Relaxed surfaces of AgGaC2O6 (R-3)

Miller indices refer to the conventional cell with roughly a = 4.7 Å, c = 16.1 Å. A slab's termination, or an adsorbate's site, needn't be the most stable one. Unless it was free, the lattice is the bulk crystal's, which may come from another functional.

A (0001) slab (6 Ag, 12 C, 6 Ga and 36 O atoms), relaxed in r2SCAN+rVV10:
60
Lattice="4.7088 0 0 0 8.1558 0 0 0 30.7516" pbc="T T F"
Ag 4.705 0.017 7.55
O 3.87 1.756 8.708
O 1.952 7.969 8.68
O 1.242 2.558 8.758
C 4.692 2.768 8.808
O 3.65 6.558 8.782
C 2.376 6.744 8.808
O 4.192 3.926 8.868
O 1.585 5.765 8.857
Ga 2.337 1.411 9.877
Ga 0.016 5.4 9.965
C 4.686 0.009 10.979
O 3.411 0.167 10.981
O 0.752 1.034 10.981
O 0.48 6.986 11.048
O 2.85 2.882 11.067
C 2.37 4.075 11.07
O 1.1 4.249 11.12
O 3.158 5.087 11.121
Ag 2.35 6.815 12.642
Ag 0.003 2.702 12.655
O 1.572 0.34 14.239
O 3.628 1.19 14.24
O 1.864 2.545 14.24
O 3.929 4.418 14.248
O 1.273 5.275 14.247
O 4.214 6.624 14.246
C 2.354 1.359 14.27
C 0 5.438 14.276
Ga 0 0 15.376
Ga 2.354 4.078 15.376
O 0.495 1.532 16.506
C 0 2.718 16.476
O 3.435 2.881 16.504
O 0.78 3.737 16.503
O 2.845 5.611 16.511
C 2.354 6.797 16.482
O 1.081 6.966 16.512
O 3.136 7.816 16.512
Ag 2.359 1.34 18.109
Ag 4.706 5.453 18.097
O 1.55 3.069 19.63
O 3.609 3.907 19.631
O 4.229 1.17 19.703
C 2.338 4.081 19.682
O 1.858 5.274 19.685
O 3.957 7.121 19.771
O 1.298 7.989 19.77
C 0.022 8.147 19.773
Ga 4.693 2.756 20.787
Ga 2.372 6.744 20.874
C 2.333 1.412 21.943
O 3.123 2.39 21.895
O 0.516 4.23 21.884
C 0.017 5.388 21.944
O 1.058 1.598 21.969
O 3.467 5.598 21.994
O 0.839 6.4 22.043
O 2.757 0.186 22.072
Ag 0.003 8.139 23.202

A (0001) slab (3 Ag, 6 C, 3 Ga and 18 O atoms), relaxed in r2SCAN+rVV10 with the first 10 atoms held:
30
Lattice="4.7088 0 0 -2.3544 4.0779 0 0 0 29.1579" pbc="T T F"
O -0.781 1.699 12.651
O 1.273 2.552 12.651
C 0 2.719 12.68
O -0.492 3.905 12.651
Ga 2.354 1.359 13.782
C 0 0 14.884
O 3.436 0.167 14.914
O 0.781 1.019 14.914
O 2.847 2.892 14.914
Ag 0 2.719 16.507
C 0 0 7.441
O -0.573 1.145 7.433
O 1.649 3.009 7.433
O -1.076 4.002 7.433
Ga 0 2.719 8.307
C 2.354 1.359 9.65
O 2.773 0.148 9.695
O 1.096 1.603 9.695
O 3.195 2.327 9.695
Ag 0 0 10.952
O 1.587 0.33 18.166
O 3.63 1.209 18.166
C 2.354 1.359 18.19
O 1.847 2.539 18.166
Ga 0 0 19.254
O 0.481 1.528 20.432
C 0 2.719 20.39
O -1.272 2.897 20.432
O 0.79 3.731 20.432
Ag 2.354 1.359 21.953

A (10-14) slab (4 Ag, 8 C, 4 Ga and 24 O atoms), relaxed in r2SCAN+rVV10:
40
Lattice="4.7088 0 0 0 7.6988 0 0 0 25.0668" pbc="T T F"
O 4.352 0.066 7.424
O 0.854 3.882 7.651
C 0.052 1.069 8.016
O 1.358 1.287 8.096
Ag 2.343 6.746 8.102
O 3.475 4.471 8.199
Ga 2.345 2.889 8.424
C 0.049 4.567 8.368
O 3.985 1.909 8.667
O 0.516 5.419 9.218
O 1.869 3.129 10.243
O 3.134 6.802 10.523
Ag 4.645 1.868 11.023
C 2.365 4.044 11.014
O 3.638 4.14 11.112
Ga 0.004 5.787 11.081
O 1.082 7.415 11.114
C 2.356 7.504 11.263
O 1.585 4.77 11.712
O 2.842 0.66 12.088
O 4.221 6.097 12.979
O 0.769 1.988 13.354
C 4.707 6.952 13.804
Ga 2.35 0.97 13.986
O 3.426 2.618 13.955
Ag 2.418 4.889 14.043
O 1.273 7.041 13.952
C 4.698 2.714 14.053
O 3.929 7.655 14.544
O 0.485 3.628 14.824
O 1.838 1.339 15.849
O 3.078 4.849 16.4
Ga 0.009 3.868 16.643
C 2.305 2.19 16.698
O 3.588 2.286 16.867
Ag 0.011 0.011 16.965
O 0.996 5.471 16.971
C 2.303 5.689 17.051
O 1.5 2.875 17.416
O 2.711 6.692 17.642

A (10-17) slab (12 Ag, 24 C, 12 Ga and 72 O atoms), relaxed in r2SCAN+rVV10:
120
Lattice="9.4176 0 0 -2.3544 10.9657 0 0 0 26.5617" pbc="T T F"
O 5.564 8.04 7.438
O 0.881 7.944 7.472
Ag 7.108 10.65 7.484
O -1.216 8.635 7.68
O 3.455 8.672 7.849
C 0.072 8.817 7.915
C 4.711 8.858 7.939
O 4.327 4.338 8.045
O -0.389 4.327 8.149
Ga 7.053 7.243 8.443
C 4.753 5.414 8.471
O 6.065 5.629 8.506
Ga 2.358 7.233 8.499
O 0.461 9.886 8.489
O 5.147 9.962 8.48
C 0.034 5.414 8.556
O 1.342 5.616 8.637
O -0.737 6.379 9.008
O 3.997 6.354 8.987
Ag 2.392 3.527 9.117
Ag 7.045 3.535 9.135
O 0.834 0.753 9.346
O 5.483 0.668 9.395
O 3.442 1.436 9.8
O 8.17 1.432 9.772
C 4.724 1.549 9.909
C 0.018 1.59 9.912
O 6.555 8.027 10.093
O 1.873 7.984 10.166
Ga 0.043 10.808 10.179
Ga 4.679 10.822 10.194
O 0.502 2.599 10.52
O 5.216 2.596 10.481
C 2.374 9.087 10.618
C 7.069 9.119 10.565
O -1.077 9.231 10.613
O 3.644 9.211 10.678
O 6.3 10.024 11.028
O 1.593 9.989 11.072
Ag 4.671 7.035 11.277
Ag -0.063 7.053 11.298
O 3.126 4.211 11.451
O 7.841 4.218 11.463
O 1.861 0.598 11.93
O 1.076 4.954 11.883
O 5.787 4.957 11.869
O 6.57 0.603 11.956
C 2.35 5.08 11.985
C 7.06 5.085 11.993
Ga 4.71 3.355 12.23
Ga -0.003 3.366 12.265
C 2.35 1.629 12.518
C 7.06 1.639 12.532
O 2.84 6.127 12.549
O 3.625 1.76 12.635
O 8.334 1.768 12.647
O 7.541 6.13 12.568
O 1.566 2.484 13.07
O 6.275 2.502 13.07
Ag 2.354 10.622 13.296
Ag 7.063 10.609 13.265
O 0.788 7.781 13.492
O 5.497 7.763 13.491
O -1.27 8.505 13.927
O 3.438 8.498 13.915
O -0.486 4.138 14.012
O 4.231 4.135 13.994
C 0.005 8.637 14.044
C 4.712 8.626 14.03
Ga 2.357 6.9 14.297
Ga 7.062 6.91 14.331
C 0.004 5.185 14.576
C 4.712 5.18 14.569
O 0.494 9.667 14.632
O 5.201 9.663 14.605
O 1.278 5.311 14.679
O 5.985 5.309 14.692
O 3.931 6.047 15.098
O -0.771 6.054 15.11
Ag 2.417 3.212 15.264
Ag 7.101 3.23 15.284
O 5.472 0.241 15.533
O 0.761 0.277 15.49
O 3.432 1.035 15.949
O 8.128 1.054 15.884
C -0.02 1.178 15.944
C 4.703 1.146 15.996
O 1.852 7.666 16.042
O 6.556 7.669 16.08
O 0.482 2.281 16.396
Ga -0.043 10.423 16.383
Ga 4.739 10.409 16.368
O 5.217 2.238 16.469
C 2.336 8.675 16.649
C 7.048 8.716 16.652
O -1.087 8.829 16.761
O 3.602 8.834 16.79
O 1.52 9.512 17.215
O 6.289 9.597 17.167
Ag -0.038 6.738 17.445
Ag 4.727 6.731 17.427
O 3.091 3.886 17.553
O 7.775 3.911 17.574
O 1.012 4.649 17.924
C 2.32 4.852 18.005
O 6.625 0.303 18.081
O 1.894 0.379 18.072
Ga -0.003 3.032 18.063
Ga 4.719 3.023 18.119
O 5.707 4.637 18.055
C 7.019 4.851 18.091
O 2.743 5.938 18.413
O 7.445 5.927 18.517
C 2.282 1.449 18.647
C 7.061 1.408 18.622
O 8.317 1.594 18.713
O 3.57 1.63 18.882
O 6.208 2.225 19.123
O 1.473 2.321 19.09
Ag 2.31 10.581 19.077

A (01-12) slab (3 Ag, 6 C, 3 Ga and 18 O atoms), relaxed in r2SCAN+rVV10:
30
Lattice="4.7088 0 0 0 6.0909 0 0 0 27.2639" pbc="T T F"
O 1.099 5.553 8.563
C 4.559 5.542 8.837
O 3.803 0.498 8.868
O 3.93 4.457 9.175
Ag 0.013 2.407 9.838
Ga 2.413 5.481 9.982
O 1.807 3.853 10.855
O 0.957 0.407 10.98
O 3.541 6.031 11.54
C 0.093 5.954 11.769
C 2.341 3.337 11.915
O 3.614 3.255 12.021
O 1.577 2.842 12.818
O 0.509 5.401 12.853
Ag 2.354 0.631 13.632
Ga 0 3.676 13.632
O 4.2 1.951 14.411
O 3.132 4.51 14.446
O 1.094 4.096 15.242
C 2.367 4.015 15.349
C 4.615 1.398 15.495
O 1.168 1.321 15.724
O 3.752 0.854 16.284
O 2.902 3.499 16.409
Ga 2.296 1.87 17.282
Ag 4.696 4.944 17.426
O 0.779 2.894 18.089
O 0.906 0.763 18.396
C 0.149 1.81 18.427
O 3.61 1.799 18.701
